Relaxed structures from a DFT study of a Si dangling bond (backed by two O and one Si) near the interface of SiO2 on Si(001) (model 2)

They can include metastable forms and reference structures, such as a clean host or a free molecule. Learned potentials proposed many of the starting structures, and made any amorphous part.

A reaction's end (FH6O84Si167, net moment 1 μB), relaxed in r2SCAN:
258
Lattice="12.1738 0 0 0 12.1738 0 0.0833 -0.0539 29.9199" pbc="T T T"
H 12.135 8.185 0.055
Si 9.076 6.952 0.198
Si 7.018 10.743 0.537
Si 4.116 5.255 0.67
O 7.859 7.93 0.666
Si 0.942 0.401 0.8
O 8.622 5.57 0.909
H 3.531 1.234 1.121
Si 10.066 3.006 1.081
O 3.884 6.808 1.061
Si 11.173 7.757 1.086
O 2.053 11.421 1.143
Si 4.917 1.762 1.216
Si 0.028 4.097 1.219
Si 10.912 11.64 1.245
Si 7.322 8.842 1.941
O 2.999 9.107 1.887
Si 6.151 0.056 2.211
Si 8.743 4.593 2.221
Si 1.142 2.332 2.286
Si 4.745 3.762 2.368
Si 3.552 7.657 2.417
Si 9.931 1.148 2.474
Si 12.063 6.071 2.461
Si 11.002 9.657 2.462
Si 2.521 10.569 2.458
Si 6.749 4.28 3.528
Si 5.598 8.008 3.512
Si 7.94 0.664 3.629
Si 9.04 9.194 3.62
Si 4.359 11.504 3.619
Si 2.963 3.009 3.676
Si 1.805 6.684 3.703
Si 10.28 5.462 3.816
Si 0.643 10.227 3.829
Si 11.657 1.813 3.868
Si 6.144 6.133 4.896
Si 3.686 1.173 4.979
Si 7.322 2.483 4.982
Si 2.404 4.846 5.047
Si 9.65 7.355 5.044
Si 4.951 9.725 5.021
Si 8.502 11 5.019
Si 0.058 12.112 5.132
Si 10.983 3.659 5.152
Si 1.234 8.438 5.172
Si 5.503 1.838 6.347
Si 4.305 5.489 6.306
Si 1.904 0.574 6.423
Si 9.122 3.039 6.423
Si 7.87 6.712 6.407
Si 11.512 7.894 6.436
Si 3.117 9.106 6.409
Si 6.716 10.372 6.411
Si 10.344 11.548 6.409
Si 0.628 4.282 6.48
Si 6.109 0.026 7.747
Si 4.905 3.669 7.71
Si 3.698 7.281 7.746
Si 9.745 1.203 7.768
Si 1.262 2.417 7.771
Si 8.517 4.881 7.765
Si 12.158 6.096 7.821
Si 7.293 8.542 7.772
Si 10.948 9.735 7.786
Si 2.502 10.935 7.784
Si 7.929 0.597 9.13
Si 11.59 1.807 9.116
Si 3.093 3.048 9.104
Si 6.706 4.259 9.128
Si 1.854 6.721 9.122
Si 5.481 7.926 9.138
Si 9.117 9.134 9.135
Si 0.636 10.344 9.115
Si 4.311 11.589 9.139
Si 10.332 5.474 9.159
Si 2.481 4.878 10.449
Si 0.038 -0.012 10.492
Si 3.693 1.235 10.506
Si 7.306 2.41 10.486
Si 10.95 3.62 10.482
Si 6.122 6.107 10.482
Si 9.735 7.328 10.495
Si 1.245 8.544 10.504
Si 4.891 9.765 10.503
Si 8.536 10.957 10.511
Si 0.642 4.255 11.769
Si 4.304 5.486 11.826
Si 11.558 7.957 11.843
Si 1.87 0.59 11.862
Si 5.506 1.826 11.899
Si 9.118 3.002 11.852
Si 7.925 6.735 11.869
Si 3.063 9.188 11.872
Si 6.71 10.362 11.876
Si 10.387 11.554 11.858
Si 1.262 2.452 13.143
Si 12.158 6.075 13.09
Si 3.722 7.336 13.147
Si 9.732 1.172 13.227
Si 4.947 3.698 13.234
Si 8.491 4.859 13.16
Si 7.367 8.581 13.258
Si 11.012 9.771 13.284
Si 2.446 10.97 13.324
Si 6.046 12.141 13.274
Si 10.335 5.418 14.444
Si 1.816 6.754 14.357
Si 11.614 1.838 14.485
Si 3.098 3.037 14.502
Si 7.885 0.538 14.6
Si 5.532 7.938 14.561
Si 6.757 4.329 14.662
Si 9.188 9.21 14.666
Si 0.623 10.391 14.743
Si 4.263 11.516 14.744
Si 2.424 4.946 15.662
Si 9.869 7.256 15.743
Si 10.947 3.622 15.844
Si 7.383 2.429 15.902
Si 1.314 8.435 15.929
Si 12.158 0.163 16.027
Si 3.658 1.281 15.973
Si 6.084 6.18 16.024
Si 4.885 9.601 16.103
Si 8.51 10.992 16.135
Si 0.577 4.518 17.011
Si 3.985 5.979 17.052
Si 11.738 7.415 17.09
Si 5.547 1.931 17.24
Si 9.333 2.573 17.224
O 7.173 6.671 17.201
Si 10.111 0.246 17.262
Si 3.256 8.271 17.298
Si 1.787 0.938 17.361
Si 6.783 9.935 17.49
O 0.067 5.958 17.657
O 5.255 3.271 18.12
O 6.003 0.755 18.265
H 2.155 11.983 18.251
Si 7.303 7.763 18.429
O 11.368 8.29 18.4
Si 1.44 3.02 18.559
O 9.113 3.316 18.694
Si 4.236 4.378 18.729
O 2.981 8.587 18.89
Si 6.031 11.509 19.046
O 2.863 3.6 19.145
O 8.815 7.708 19.074
O 9.742 10.121 19.249
Si 10.149 8.579 19.41
Si 10.432 11.579 19.416
O 6.237 7.316 19.581
O 4.531 11.263 19.622
O 0.411 2.914 19.809
O 12.011 11.554 19.847
O 4.957 4.989 20.036
Si 8.862 3.161 20.29
O 7.065 11.612 20.29
Si 2.884 8.32 20.489
O 7.847 1.931 20.554
Si 5.378 6.434 20.648
O 9.637 0.068 20.666
O 2.296 12.132 20.753
O 1.356 7.918 20.861
O 10.805 8.414 20.872
O 10.269 2.862 21.026
O 8.193 4.469 20.983
O 3.984 7.216 20.959
Si 3.632 11.216 20.963
Si 8.098 0.412 21.055
Si 0.722 12.016 21.139
Si 11.857 2.688 21.226
O 3.196 9.697 21.263
Si 12.105 7.809 21.627
O 0.128 1.221 21.731
O 11.758 6.237 21.737
O 6.28 6.008 21.939
F 6.196 8.947 22.201
O 4.517 11.748 22.199
Si 7.291 4.786 22.306
O 0.636 10.901 22.278
O 0.127 3.739 22.358
H 7.922 0.281 22.503
O 6.528 3.417 22.759
Si 12.013 5.209 22.94
O 12.156 8.553 23.082
H 6.211 8.747 23.116
Si 12.176 10.116 23.517
O 8.209 5.211 23.583
Si 4.554 -0.004 23.748
O 1.138 5.745 23.717
O 4.924 1.562 23.783
O 10.687 10.709 23.776
O 10.79 5.28 23.98
Si 6.08 2.629 24.103
O 3.095 11.866 24.385
Si 9.405 4.776 24.593
O 5.669 11.369 24.596
O 9.526 3.161 24.711
O 7.307 1.836 24.824
O 0.948 10.356 24.824
O 8.179 10.625 24.764
O 6.303 8.859 24.915
O 3.22 5.201 25.035
O 5.583 6.351 24.958
Si 9.707 11.076 25.009
O 5.474 3.731 25.111
O 9.644 0.519 25.209
Si 1.633 5.385 25.195
Si 6.698 10.392 25.334
Si 8.816 1.9 25.426
Si 2.345 10.912 25.445
Si 4.728 5.088 25.512
O 0.957 3.964 25.628
Si 6.038 7.589 25.888
O 3.31 9.677 25.86
O 9.201 5.45 26.058
O 1.259 6.617 26.184
O 10.28 10.164 26.215
O 2.899 2.41 26.554
O 7.387 7.249 26.702
O 0.432 1.543 26.821
Si 1.371 2.888 26.775
O 2.087 11.7 26.829
O 4.869 7.924 26.945
O 8.765 2.217 27.009
O 6.631 10.51 26.961
O 4.729 5.172 27.128
H 3.618 2.635 27.156
Si 8.284 6.023 27.261
Si 3.716 8.997 27.281
O 12.001 8.494 27.491
Si 1.076 7.423 27.579
Si 11.1 9.86 27.564
Si 0.88 0.205 27.654
O 7.306 4.819 27.752
O 2.414 8.287 27.918
O 11.966 11.202 27.851
O 5.431 2.92 28.075
O 1.165 3.668 28.16
Si 5.774 4.512 28.155
O 5.513 0.295 28.251
O 4.385 10.07 28.31
Si 5.813 10.863 28.352
O 9.269 0.143 28.488
Si 8.875 1.715 28.526
O 9.154 6.599 28.506
O 0.91 6.265 28.719
O 9.977 9.771 28.755
Si 5.864 1.676 29.036
O 1.289 0.705 29.143
O 7.457 1.827 29.291
Si 1.316 4.782 29.3
O 9.883 2.638 29.389
O 5.502 5.126 29.615
Si 9.38 11.086 29.579
O 2.888 4.739 29.753

A reaction's end (FH6O84Si167, net moment 1 μB), relaxed in r2SCAN:
258
Lattice="12.1738 0 0 0 12.1738 0 0.0833 -0.0539 29.9199" pbc="T T T"
H 12.125 8.182 0.054
Si 9.07 6.953 0.204
Si 7.028 10.75 0.535
Si 4.11 5.251 0.664
O 7.852 7.937 0.658
Si 0.935 0.41 0.814
O 8.605 5.579 0.924
H 3.527 1.234 1.113
Si 10.062 3.011 1.086
O 3.865 6.801 1.054
Si 11.165 7.758 1.088
O 2.044 11.424 1.14
Si 4.912 1.762 1.215
Si 0.025 4.099 1.214
Si 10.909 11.645 1.255
Si 7.316 8.844 1.935
O 2.985 9.101 1.883
Si 6.147 0.055 2.208
Si 8.734 4.593 2.226
Si 1.133 2.336 2.294
Si 4.737 3.76 2.367
Si 3.54 7.651 2.411
Si 9.921 1.152 2.477
Si 12.054 6.069 2.46
Si 10.993 9.657 2.462
Si 2.512 10.565 2.452
Si 6.739 4.273 3.531
Si 5.588 8.001 3.503
Si 7.929 0.662 3.632
Si 9.031 9.188 3.617
Si 4.353 11.497 3.612
Si 2.957 3.006 3.677
Si 1.796 6.676 3.701
Si 10.273 5.459 3.817
Si 0.635 10.223 3.825
Si 11.646 1.813 3.871
Si 6.128 6.126 4.893
Si 3.677 1.164 4.973
Si 7.308 2.478 4.987
Si 2.391 4.838 5.049
Si 9.637 7.349 5.041
Si 4.938 9.714 5.013
Si 8.491 10.993 5.014
Si 0.048 12.107 5.126
Si 10.971 3.655 5.155
Si 1.221 8.43 5.165
Si 5.486 1.829 6.348
Si 4.29 5.479 6.306
Si 1.894 0.562 6.416
Si 9.111 3.033 6.424
Si 7.855 6.702 6.402
Si 11.5 7.886 6.43
Si 3.102 9.093 6.401
Si 6.703 10.359 6.402
Si 10.334 11.539 6.401
Si 0.616 4.269 6.484
Si 6.095 0.01 7.737
Si 4.881 3.658 7.715
Si 3.679 7.27 7.744
Si 9.737 1.192 7.761
Si 1.25 2.397 7.77
Si 8.499 4.872 7.763
Si 12.141 6.087 7.816
Si 7.278 8.53 7.766
Si 10.936 9.727 7.779
Si 2.482 10.919 7.773
Si 7.92 0.582 9.111
Si 11.584 1.775 9.117
Si 3.067 3.036 9.115
Si 6.687 4.247 9.125
Si 1.832 6.712 9.12
Si 5.464 7.915 9.131
Si 9.107 9.118 9.123
Si 0.62 10.33 9.113
Si 4.292 11.57 9.12
Si 10.317 5.458 9.153
Si 3.667 1.201 10.493
Si 7.287 2.387 10.466
Si 10.941 3.595 10.463
Si 2.44 4.872 10.457
Si 6.098 6.097 10.475
Si 9.725 7.314 10.489
Si 1.224 8.533 10.506
Si 4.87 9.755 10.492
Si 8.525 10.943 10.491
Si 12.194 12.13 10.511
Si 9.115 2.955 11.815
Si 0.598 4.246 11.787
Si 4.273 5.48 11.816
Si 6.696 10.365 11.844
Si 1.859 0.562 11.876
Si 5.484 1.789 11.869
Si 7.91 6.728 11.851
Si 11.543 7.935 11.853
Si 3.043 9.183 11.866
Si 10.362 11.5 11.871
Si 1.245 2.437 13.137
Si 8.499 4.822 13.09
Si 12.12 6.066 13.129
Si 3.686 7.332 13.142
Si 9.709 1.13 13.215
Si 4.901 3.656 13.176
Si 7.35 8.596 13.221
Si 10.978 9.717 13.323
Si 6.034 12.123 13.267
Si 2.431 10.94 13.352
Si 1.799 6.732 14.378
Si 11.597 1.79 14.452
Si 3.076 3.036 14.497
Si 6.741 4.264 14.527
Si 10.268 5.422 14.464
Si 5.517 7.954 14.513
Si 7.869 0.511 14.607
Si 9.135 9.159 14.707
Si 0.597 10.342 14.766
Si 4.269 11.496 14.754
Si 2.536 4.976 15.693
Si 10.969 3.596 15.777
Si 6.349 6.195 15.817
Si 7.399 2.443 15.854
Si 9.399 7.106 15.871
Si 12.145 0.138 16.019
Si 3.66 1.281 15.957
Si 1.155 8.343 15.97
Si 4.86 9.56 16.122
Si 8.489 10.973 16.168
O 7.863 6.653 16.442
Si 0.603 4.482 16.954
Si 4.218 6.02 17.034
Si 11.482 7.286 17.129
Si 5.559 1.983 17.188
Si 9.351 2.604 17.189
Si 10.099 0.271 17.257
Si 1.79 0.902 17.341
Si 3.206 8.215 17.289
O 12.118 5.853 17.608
Si 6.744 9.951 17.563
O 5.31 3.314 18.092
O 6.023 0.821 18.214
H 2.16 11.946 18.232
Si 1.449 2.987 18.508
O 11.325 8.101 18.52
O 9.149 3.388 18.644
Si 4.259 4.385 18.704
O 2.993 8.536 18.89
O 2.879 3.591 19.034
Si 6.017 11.607 19.031
O 9.876 10.165 19.203
Si 7.275 8.325 19.301
O 8.831 7.832 19.418
Si 10.475 11.655 19.419
O 6.265 7.055 19.451
Si 10.235 8.645 19.558
O 4.519 11.383 19.616
O 0.465 2.9 19.793
O 12.047 11.666 19.869
O 4.857 4.916 20.11
Si 8.91 3.231 20.244
O 7.049 11.746 20.267
O 7.891 2.01 20.498
Si 2.943 8.333 20.499
Si 5.381 6.348 20.641
O 9.639 0.093 20.667
F 6.995 9.131 20.654
O 2.319 0.03 20.799
O 1.448 7.905 20.945
Si 8.111 0.501 21.035
O 10.313 2.902 20.972
O 8.252 4.525 20.97
O 4.086 7.273 20.97
O 10.972 8.647 20.984
Si 3.65 11.277 20.971
Si 11.895 2.74 21.209
O 3.241 9.741 21.215
Si 0.746 12.091 21.181
Si 12.201 7.895 21.725
O 0.151 1.292 21.784
O 11.726 6.355 21.795
O 6.311 6 21.929
O 4.548 11.738 22.223
O 0.15 3.836 22.298
Si 7.347 4.798 22.302
O 0.664 10.956 22.3
H 7.927 0.391 22.483
O 6.597 3.421 22.745
Si 12.024 5.274 22.946
O 0.119 8.611 23.186
O 8.254 5.23 23.58
Si 12.227 10.189 23.567
O 1.164 5.787 23.713
Si 4.595 0.02 23.766
O 4.966 1.586 23.752
O 10.718 10.74 23.787
H 9.273 7.983 23.897
O 10.827 5.289 24.013
Si 6.122 2.646 24.09
O 3.139 11.921 24.42
Si 9.432 4.79 24.609
O 5.707 11.406 24.619
O 9.551 3.175 24.721
O 7.336 1.847 24.823
O 8.206 10.653 24.762
O 6.325 8.886 24.948
O 0.968 10.479 24.878
O 3.249 5.216 25.01
O 5.618 6.358 24.954
Si 9.729 11.096 25.019
O 5.507 3.749 25.087
O 9.677 0.539 25.225
Si 1.664 5.403 25.185
Si 6.727 10.4 25.339
Si 8.84 1.914 25.434
Si 4.755 5.102 25.498
Si 2.391 10.976 25.489
O 0.986 3.977 25.603
Si 6.057 7.608 25.879
O 3.324 9.71 25.874
O 9.211 5.458 26.07
O 1.291 6.62 26.192
O 10.303 10.178 26.22
O 2.923 2.452 26.555
O 7.391 7.254 26.72
O 0.46 1.556 26.811
Si 1.388 2.909 26.762
O 4.865 7.912 26.93
O 2.153 11.749 26.886
O 8.773 2.231 27.016
O 6.674 10.547 26.972
O 4.737 5.166 27.116
H 3.635 2.654 27.172
Si 8.286 6.029 27.27
Si 3.737 9.001 27.28
O 12.022 8.504 27.489
Si 1.098 7.434 27.582
Si 11.128 9.874 27.564
Si 0.904 0.23 27.667
O 7.312 4.819 27.759
O 12.003 11.212 27.845
O 2.431 8.301 27.924
O 5.438 2.922 28.077
O 1.15 3.693 28.14
Si 5.778 4.515 28.151
O 5.506 0.3 28.261
O 4.42 10.06 28.313
Si 5.836 10.873 28.349
O 9.284 0.151 28.49
Si 8.879 1.72 28.529
O 9.161 6.594 28.517
O 0.925 6.281 28.727
O 10.006 9.784 28.757
Si 5.867 1.679 29.038
O 1.272 0.744 29.164
O 7.461 1.822 29.294
Si 1.315 4.789 29.293
O 9.882 2.647 29.394
O 5.497 5.129 29.611
Si 9.393 11.093 29.578
O 2.885 4.722 29.748

A reaction's end (FH6O84Si167, net moment 1 μB), relaxed in r2SCAN:
258
Lattice="12.1738 0 0 0 12.1738 0 0.0833 -0.0539 29.9199" pbc="T T T"
H 12.12 8.169 0.054
Si 9.065 6.936 0.206
Si 7.019 10.733 0.542
Si 4.104 5.235 0.666
O 7.85 7.922 0.66
Si 0.934 0.4 0.822
O 8.601 5.562 0.925
H 3.53 1.22 1.116
Si 10.056 2.993 1.092
O 3.86 6.787 1.054
Si 11.161 7.742 1.089
O 2.043 11.411 1.141
Si 4.914 1.75 1.22
Si 0.02 4.08 1.221
Si 10.906 11.631 1.256
Si 7.313 8.828 1.94
O 2.984 9.089 1.882
Si 6.145 0.042 2.215
Si 8.73 4.579 2.23
Si 1.131 2.322 2.303
Si 4.734 3.748 2.37
Si 3.537 7.638 2.411
Si 9.918 1.136 2.483
Si 12.052 6.055 2.461
Si 10.991 9.643 2.463
Si 2.511 10.552 2.453
Si 6.735 4.262 3.533
Si 5.584 7.987 3.504
Si 7.926 0.649 3.637
Si 9.029 9.177 3.619
Si 4.35 11.485 3.615
Si 2.956 2.994 3.681
Si 1.793 6.664 3.701
Si 10.27 5.447 3.818
Si 0.633 10.211 3.825
Si 11.642 1.8 3.877
Si 6.126 6.115 4.896
Si 3.675 1.152 4.976
Si 7.305 2.467 4.99
Si 2.389 4.828 5.05
Si 9.635 7.338 5.042
Si 4.936 9.702 5.014
Si 8.489 10.981 5.018
Si 0.046 12.094 5.129
Si 10.967 3.645 5.157
Si 1.219 8.419 5.165
Si 4.287 5.469 6.308
Si 1.891 0.552 6.418
Si 5.484 1.819 6.351
Si 9.107 3.025 6.426
Si 7.853 6.693 6.403
Si 11.498 7.877 6.429
Si 3.1 9.082 6.401
Si 6.701 10.348 6.404
Si 10.332 11.529 6.403
Si 0.613 4.26 6.484
Si 6.093 0.001 7.739
Si 4.878 3.649 7.716
Si 3.677 7.261 7.745
Si 9.735 1.184 7.76
Si 1.247 2.389 7.769
Si 8.496 4.864 7.765
Si 12.139 6.08 7.814
Si 7.276 8.52 7.768
Si 10.934 9.717 7.78
Si 2.481 10.909 7.773
Si 7.919 0.574 9.111
Si 11.58 1.771 9.116
Si 3.063 3.028 9.115
Si 6.682 4.242 9.126
Si 1.829 6.705 9.119
Si 5.461 7.907 9.132
Si 9.105 9.109 9.124
Si 0.618 10.322 9.112
Si 4.289 11.561 9.121
Si 10.316 5.454 9.152
Si 3.664 1.194 10.491
Si 7.287 2.382 10.464
Si 10.944 3.595 10.461
Si 2.439 4.866 10.456
Si 6.093 6.091 10.479
Si 9.723 7.307 10.491
Si 1.223 8.526 10.505
Si 4.867 9.746 10.492
Si 8.524 10.935 10.489
Si 12.191 12.125 10.506
Si 9.117 2.958 11.808
Si 0.6 4.244 11.79
Si 4.265 5.476 11.82
Si 6.694 10.358 11.842
Si 1.852 0.557 11.871
Si 5.482 1.782 11.863
Si 7.907 6.721 11.853
Si 11.543 7.93 11.853
Si 3.039 9.177 11.867
Si 10.361 11.493 11.868
Si 1.248 2.433 13.136
Si 8.498 4.817 13.095
Si 12.122 6.065 13.133
Si 3.677 7.328 13.148
Si 9.713 1.132 13.197
Si 4.902 3.648 13.171
Si 7.348 8.591 13.22
Si 10.977 9.711 13.324
Si 2.421 10.936 13.346
Si 6.031 12.119 13.26
Si 11.597 1.785 14.442
Si 1.79 6.738 14.396
Si 3.084 3.027 14.496
Si 6.735 4.258 14.529
Si 10.27 5.422 14.466
Si 5.512 7.95 14.509
Si 7.874 0.52 14.581
Si 9.133 9.157 14.705
Si 4.258 11.495 14.74
Si 0.594 10.333 14.772
Si 2.546 4.97 15.686
Si 7.395 2.433 15.85
Si 10.966 3.587 15.769
Si 6.348 6.194 15.815
Si 9.397 7.104 15.877
Si 12.148 0.136 16.012
Si 3.667 1.273 15.961
Si 1.141 8.342 16.006
Si 4.847 9.566 16.101
Si 8.487 10.992 16.135
O 7.865 6.634 16.437
Si 0.615 4.455 16.934
Si 4.22 6.023 17.031
Si 10.099 0.274 17.237
Si 5.566 1.97 17.203
Si 9.348 2.594 17.181
Si 11.466 7.257 17.164
Si 1.796 0.89 17.342
Si 3.213 8.217 17.297
Si 6.745 9.961 17.507
O 12.128 5.821 17.585
O 5.312 3.321 18.077
H 2.169 11.929 18.226
O 6.02 0.838 18.269
Si 1.457 2.977 18.503
O 9.128 3.354 18.645
O 11.281 7.957 18.61
Si 4.263 4.387 18.696
O 3.03 8.519 18.91
O 2.885 3.589 19.032
Si 6.026 11.581 19.013
O 9.983 10.148 19.117
Si 7.247 8.416 19.369
Si 10.513 11.652 19.385
O 6.273 7.109 19.555
O 8.798 7.894 19.56
Si 10.238 8.645 19.609
O 4.535 11.353 19.625
O 0.465 2.91 19.785
O 12.085 11.696 19.846
O 4.867 4.918 20.1
Si 8.893 3.17 20.242
O 7.079 11.643 20.248
O 7.899 1.927 20.492
Si 2.961 8.319 20.517
O 9.67 0.037 20.654
Si 5.375 6.334 20.683
O 2.34 0.014 20.826
O 1.462 7.894 20.95
Si 8.13 0.412 21.023
O 10.306 2.861 20.961
O 8.228 4.461 20.973
O 4.075 7.247 21.024
O 11.017 8.707 21.019
Si 3.671 11.26 20.982
Si 11.891 2.739 21.197
O 3.254 9.726 21.238
Si 0.759 12.101 21.177
Si 12.225 7.901 21.735
O 0.176 1.304 21.784
O 11.715 6.374 21.807
O 6.295 5.949 21.965
F 8.629 9.813 22.007
O 4.574 11.721 22.232
O 0.121 3.846 22.284
Si 7.34 4.749 22.31
O 0.619 10.967 22.299
H 7.943 0.329 22.473
H 9.399 9.996 22.508
O 6.598 3.37 22.756
Si 12.012 5.279 22.946
O 0.159 8.605 23.206
O 8.252 5.195 23.579
Si 12.22 10.181 23.566
O 1.16 5.771 23.715
Si 4.598 -0.008 23.779
O 4.963 1.558 23.791
O 10.655 10.649 23.76
O 10.819 5.297 24.02
Si 6.128 2.614 24.11
O 3.133 11.887 24.413
Si 9.432 4.773 24.61
O 5.7 11.377 24.643
O 9.568 3.158 24.716
O 7.352 1.819 24.835
O 8.208 10.647 24.825
O 0.925 10.52 24.886
O 3.244 5.176 25.01
O 5.602 6.341 24.953
O 6.335 8.863 24.956
Si 9.732 11.083 25.045
O 5.522 3.73 25.099
O 9.714 0.527 25.203
Si 1.66 5.377 25.186
Si 8.862 1.897 25.43
Si 6.72 10.375 25.366
Si 4.752 5.077 25.5
Si 2.371 10.969 25.494
O 0.972 3.955 25.602
Si 6.045 7.585 25.882
O 3.274 9.682 25.879
O 9.2 5.436 26.073
O 1.295 6.593 26.198
O 10.352 10.181 26.223
O 2.913 2.439 26.552
O 7.372 7.221 26.731
O 0.449 1.537 26.821
Si 1.377 2.891 26.764
O 4.85 7.902 26.923
O 2.155 11.749 26.89
O 8.803 2.207 27.012
O 6.658 10.513 26.997
O 4.735 5.151 27.117
H 3.621 2.621 27.18
Si 8.276 6.001 27.276
Si 3.717 8.982 27.283
O 12.024 8.48 27.492
Si 1.095 7.404 27.59
Si 11.146 9.857 27.584
Si 0.908 0.22 27.683
O 7.308 4.786 27.766
O 2.425 8.269 27.94
O 12.025 11.187 27.881
O 5.422 2.902 28.079
O 1.143 3.675 28.142
Si 5.77 4.493 28.154
O 5.489 0.279 28.268
O 4.395 10.045 28.314
Si 5.814 10.851 28.367
O 9.284 0.129 28.487
Si 8.883 1.699 28.528
O 9.153 6.573 28.518
O 0.911 6.256 28.734
O 10.004 9.767 28.755
Si 5.86 1.659 29.039
O 1.279 0.743 29.174
O 7.457 1.802 29.275
Si 1.308 4.766 29.3
O 9.878 2.625 29.401
O 5.49 5.111 29.611
Si 9.389 11.074 29.581
O 2.88 4.705 29.75
